Relaxed structures from a DFT study of Ga on Si's site next to interstitial H in SiO2 (P3221)

They can include metastable forms, forms that only their symmetry keeps from distorting, and reference structures, such as a clean host or a free molecule. Many lattices were held, and may come from another functional. Learned potentials proposed many of the starting structures, and made any amorphous part.

A supercell with the defect (1 Ga, 1 H, 96 O and 47 Si atoms, charge -1, net moment 1 μB), relaxed in HSE06:
145
Lattice="-12.2981 4.2602 0 -2.4596 -12.7805 0 7.3788 4.2602 10.8321" pbc="T T T"
Si -6.072 -10.553 0.005
Si -8.452 -6.303 0.023
Si -10.996 -2.022 0.032
Si -6.063 -1.989 0.02
O -11.635 -6.101 0.484
O -2.122 -6.062 0.594
O -6.949 -6.044 0.557
O -9.535 -1.738 0.649
O -11.992 2.442 0.595
O -7.078 2.545 0.614
O -4.651 -10.303 0.689
Ga -13.314 -5.367 0.651
O -4.613 -1.755 0.675
O -2.167 -11.119 1.057
O -4.649 1.731 1.138
O -4.542 -6.766 1.199
O -7.075 -2.456 1.184
O -2.156 -2.498 1.155
O -11.976 -2.448 1.244
O -9.517 1.793 1.162
O -9.293 -6.823 1.298
Si -3.555 -10.818 1.772
Si -10.828 -6.553 1.767
Si -6.018 -6.515 1.788
Si -1.156 -6.424 1.83
Si -3.599 -2.255 1.827
Si -8.536 -2.223 1.819
Si -6.089 2.029 1.78
Si -10.976 2.055 1.783
O -6.563 -7.877 2.449
O -6.643 0.665 2.431
O -11.413 -7.896 2.46
O -9.023 -3.608 2.468
O -4.104 -3.631 2.49
O -1.662 0.631 2.503
O -11.432 0.701 2.516
O -1.664 -7.676 2.683
O -3.46 -9.646 2.901
O -6.005 -5.369 2.926
O -1.128 -5.187 2.858
O 1.341 -1.021 2.87
O -5.984 3.145 2.938
O -10.831 -5.437 2.962
O -8.495 -1.094 2.971
O -3.524 -1.138 2.984
Si -10.001 4.342 3.546
Si -7.514 -8.498 3.593
Si -9.953 -4.268 3.61
Si -5.075 -4.254 3.621
Si -0.139 -4.177 3.609
Si -7.549 0.042 3.609
Si -2.615 0.02 3.639
Si -2.643 -8.495 3.653
O 1.364 1.231 4.184
O -8.455 -7.372 4.25
O -3.683 -7.437 4.279
O -10.915 -3.143 4.25
O -6.001 -3.106 4.261
O -1.054 -3.039 4.276
O -8.467 1.184 4.273
O -3.581 1.152 4.253
O 0.73 -4.91 4.75
O -6.59 -0.601 4.73
O -9.011 -4.861 4.783
O -4.19 -4.917 4.796
O -9.172 3.678 4.758
O -4.125 3.654 4.757
O -1.75 -9.112 4.851
O -1.733 -0.587 4.851
Si -8.54 -6.263 5.416
Si -3.679 -6.308 5.426
Si 1.28 -6.277 5.398
Si -6.101 -1.975 5.413
Si -8.583 2.334 5.399
Si -3.663 2.262 5.419
Si 1.254 2.265 5.416
Si -1.206 -1.975 5.475
O -2.207 -6.069 6.037
O -7.129 2.701 5.993
O -7.093 -6.061 6.089
O -9.584 -1.744 6.065
O -4.663 -1.725 6.088
O -2.227 2.461 6.117
O 2.7 2.487 6.087
O 0.228 -1.719 6.155
O 0.263 -6.786 6.541
O -7.135 -2.474 6.537
O 0.244 1.705 6.547
O -4.723 1.781 6.531
O -7.122 6.022 6.546
O -4.646 -6.844 6.594
O -2.238 -2.559 6.567
O 2.722 -2.447 6.559
Si -6.191 2.046 7.137
Si -6.102 -6.621 7.234
Si -1.182 -6.531 7.194
Si -3.681 -2.279 7.247
Si -8.571 -2.245 7.226
Si -1.185 1.969 7.247
Si 3.733 1.991 7.219
Si 1.288 -2.239 7.253
O -6.888 0.681 7.583
O 3.208 -7.91 7.827
O -4.204 4.767 7.82
O -1.677 -7.901 7.875
O -4.267 -3.646 7.855
O 0.798 -3.642 7.871
O -1.678 0.61 7.944
O 3.238 0.61 7.883
O -1.094 -5.39 8.331
O -5.981 -5.574 8.43
O 3.771 -5.409 8.398
O -3.517 -1.169 8.392
O 1.377 -1.143 8.43
O -6.076 3.048 8.401
O -1.071 3.113 8.382
O 3.819 3.106 8.379
Si -7.544 0.032 8.926
Si 2.313 -8.539 9.008
Si -5.173 -4.304 9.029
Si -0.144 -4.283 9.014
Si -5.117 4.184 9.017
Si -0.147 4.258 9.034
Si -2.604 -0.057 9.094
Si 2.322 -0.007 9.062
O -6.26 -3.266 9.538
O 3.78 -3.121 9.632
O 1.382 -7.419 9.684
O -1.072 -3.152 9.68
O 1.392 1.139 9.707
O -6.033 5.34 9.663
O -1.078 5.395 9.684
O -3.534 1.077 9.757
O -6.371 -0.418 9.86
O 5.719 3.595 10.143
O -4.166 -4.87 10.167
O 0.78 -4.928 10.164
O -1.635 -0.671 10.229
O 3.265 -0.621 10.216
O -4.16 3.585 10.167
O 0.801 3.642 10.185
H -6.665 -3.269 10.434
Si 3.786 -2.031 10.81
Si 6.221 2.22 10.805
Si -1.158 6.551 10.812
